Relaxed crystal structures

LaPd2Pb (Fm-3m), relaxed in r2SCAN:
{"group": "Fm-3m", "cell": {"a": 7.064}, "sites": [["La", "4a", 0, 0, 0], ["Pb", "4b", 0.5, 0.5, 0.5], ["Pd", "8c", 0.25, 0.25, 0.25]]}

LaPd2Pb (Pmma), relaxed in r2SCAN:
{"group": "Pmma", "cell": {"a": 5.791, "b": 4.372, "c": 7.315}, "sites": [["La", "2e", 0.25, 0, 0.2468], ["Pd", "2b", 0, 0.5, 0], ["Pd", "2e", 0.25, 0, 0.8449], ["Pb", "2f", 0.25, 0.5, 0.6252]]}

LaPd2Sn (Pmma), relaxed in r2SCAN:
{"group": "Pmma", "cell": {"a": 5.743, "b": 4.459, "c": 6.984}, "sites": [["La", "2e", 0.25, 0, 0.2612], ["Pd", "2b", 0, 0.5, 0], ["Pd", "2e", 0.25, 0, 0.8347], ["Sn", "2f", 0.25, 0.5, 0.6376]]}

LaPd2Sn (P2/m), relaxed in r2SCAN:
{"group": "P2/m", "cell": {"a": 5.748, "b": 4.463, "c": 6.985, "beta": 92.29}, "sites": [["La", "2m", 0.2584, 0, 0.2627], ["Pd", "1b", 0, 0.5, 0], ["Pd", "1e", 0.5, 0.5, 0], ["Pd", "2m", 0.246, 0, 0.837], ["Sn", "2n", 0.2319, 0.5, 0.6394]]}

AcPd2Pb (Pmma), relaxed in r2SCAN:
{"group": "Pmma", "cell": {"a": 5.942, "b": 4.431, "c": 7.446}, "sites": [["Ac", "2e", 0.25, 0, 0.25], ["Pd", "2b", 0, 0.5, 0], ["Pd", "2e", 0.25, 0, 0.8476], ["Pb", "2f", 0.25, 0.5, 0.6361]]}

SmPd2Pb (Pmma), relaxed in PBEsol:
{"group": "Pmma", "cell": {"a": 5.674, "b": 4.222, "c": 7.187}, "sites": [["Sm", "2e", 0.25, 0, 0.2395], ["Pd", "2b", 0, 0.5, 0], ["Pd", "2e", 0.25, 0, 0.8441], ["Pb", "2f", 0.25, 0.5, 0.6138]]}

SmPd2Pb (Pmma), relaxed in r2SCAN:
{"group": "Pmma", "cell": {"a": 5.735, "b": 4.275, "c": 7.215}, "sites": [["Sm", "2e", 0.25, 0, 0.2378], ["Pd", "2b", 0, 0.5, 0], ["Pd", "2e", 0.25, 0, 0.8411], ["Pb", "2f", 0.25, 0.5, 0.6142]]}

HoPd2Ge (Pnma), relaxed in r2SCAN:
{"group": "Pnma", "cell": {"a": 7.315, "b": 7.07, "c": 5.556}, "sites": [["Ho", "4c", 0.0279, 0.25, 0.1465], ["Pd", "8d", 0.1829, 0.0513, 0.5858], ["Ge", "4c", 0.3797, 0.25, 0.8554]]}

SmPd2Pb (Fm-3m), relaxed in r2SCAN:
{"group": "Fm-3m", "cell": {"a": 6.912}, "sites": [["Sm", "4a", 0, 0, 0], ["Pb", "4b", 0.5, 0.5, 0.5], ["Pd", "8c", 0.25, 0.25, 0.25]]}

SmPd2Pb (P63/mmc), relaxed in r2SCAN:
{"group": "P6_3/mmc", "cell": {"a": 4.698, "c": 8.976}, "sites": [["Sm", "2c", "1/3", "2/3", 0.25], ["Pd", "4f", "1/3", "2/3", 0.5887], ["Pb", "2a", 0, 0, 0]]}
